Relaxed crystal structures

Pd2Cu5 (C2/c), relaxed in r2SCAN:
{"group": "C2/c", "cell": {"a": 11.648, "b": 4.45, "c": 6.784, "beta": 93}, "sites": [["Pd", "8f", 0.0759, 0.1807, 0.1044], ["Cu", "4e", 0, 0.6749, 0.25], ["Cu", "8f", 0.1486, 0.3266, 0.4634], ["Cu", "8f", 0.2133, 0.1747, 0.8158]]}

Pd2Cu3 (P4/mmm), relaxed in r2SCAN:
{"group": "P4/mmm", "cell": {"a": 2.973, "c": 14.56}, "sites": [["Pd", "2g", 0, 0, 0.1912], ["Pd", "2g", 0, 0, 0.3971], ["Cu", "1a", 0, 0, 0], ["Cu", "1d", 0.5, 0.5, 0.5], ["Cu", "2h", 0.5, 0.5, 0.0891], ["Cu", "2h", 0.5, 0.5, 0.2949]]}

PdCu3 (P4/mmm), relaxed in r2SCAN:
{"group": "P4/mmm", "cell": {"a": 3.687, "c": 25.492}, "sites": [["Pd", "1a", 0, 0, 0], ["Pd", "2g", 0, 0, 0.143], ["Pd", "2h", 0.5, 0.5, 0.2853], ["Pd", "2h", 0.5, 0.5, 0.4283], ["Cu", "1c", 0.5, 0.5, 0], ["Cu", "2e", 0, 0.5, 0.5], ["Cu", "2g", 0, 0, 0.2855], ["Cu", "2g", 0, 0, 0.4286], ["Cu", "2h", 0.5, 0.5, 0.1429], ["Cu", "4i", 0, 0.5, 0.0715], ["Cu", "4i", 0, 0.5, 0.2142], ["Cu", "4i", 0, 0.5, 0.3568]]}

PdCu6 (R-3m), relaxed in r2SCAN:
{"group": "R-3m", "cell": {"a": 4.076, "c": 17.572}, "sites": [["Pd", "3a", 0, 0, 0], ["Cu", "6c", 0, 0, 0.1449], ["Cu", "6c", 0, 0, 0.2817], ["Cu", "6c", 0, 0, 0.4284]]}

PdCu6 (R-3m), relaxed in r2SCAN-L:
{"group": "R-3m", "cell": {"a": 4.106, "c": 17.701}, "sites": [["Pd", "3a", 0, 0, 0], ["Cu", "6c", 0, 0, 0.1449], ["Cu", "6c", 0, 0, 0.2814], ["Cu", "6c", 0, 0, 0.4285]]}

PdCu3 (P4/mmm), relaxed in r2SCAN-L:
{"group": "P4/mmm", "cell": {"a": 3.716, "c": 25.643}, "sites": [["Pd", "1a", 0, 0, 0], ["Pd", "2g", 0, 0, 0.143], ["Pd", "2h", 0.5, 0.5, 0.2851], ["Pd", "2h", 0.5, 0.5, 0.4282], ["Cu", "1c", 0.5, 0.5, 0], ["Cu", "2e", 0, 0.5, 0.5], ["Cu", "2g", 0, 0, 0.2855], ["Cu", "2g", 0, 0, 0.4285], ["Cu", "2h", 0.5, 0.5, 0.1428], ["Cu", "4i", 0, 0.5, 0.0715], ["Cu", "4i", 0, 0.5, 0.2141], ["Cu", "4i", 0, 0.5, 0.3568]]}

PdCu4 (P42/m), relaxed in r2SCAN:
{"group": "P4_2/m", "cell": {"a": 5.828, "c": 7.194}, "sites": [["Pd", "4j", 0.2084, 0.3975, 0], ["Cu", "2a", 0, 0, 0], ["Cu", "2f", 0.5, 0.5, 0.25], ["Cu", "4j", 0.3953, 0.809, 0], ["Cu", "8k", 0.0966, 0.7029, 0.2507]]}

Pd3Cu2 (P4/mmm), relaxed in r2SCAN:
{"group": "P4/mmm", "cell": {"a": 2.753, "c": 17.948}, "sites": [["Pd", "1a", 0, 0, 0], ["Pd", "1d", 0.5, 0.5, 0.5], ["Pd", "2g", 0, 0, 0.1943], ["Pd", "2g", 0, 0, 0.3884], ["Cu", "2h", 0.5, 0.5, 0.0971], ["Cu", "2h", 0.5, 0.5, 0.2915]]}

Pd3Cu (I4/mmm), relaxed in r2SCAN:
{"group": "I4/mmm", "cell": {"a": 3.825, "c": 7.746}, "sites": [["Pd", "2a", 0, 0, 0], ["Pd", "4d", 0, 0.5, 0.25], ["Cu", "2b", 0, 0, 0.5]]}

Pd4Cu (I4/mmm), relaxed in r2SCAN:
{"group": "I4/mmm", "cell": {"a": 2.758, "c": 18.775}, "sites": [["Pd", "4e", 0, 0, 0.1978], ["Pd", "4e", 0, 0, 0.4077], ["Cu", "2a", 0, 0, 0]]}
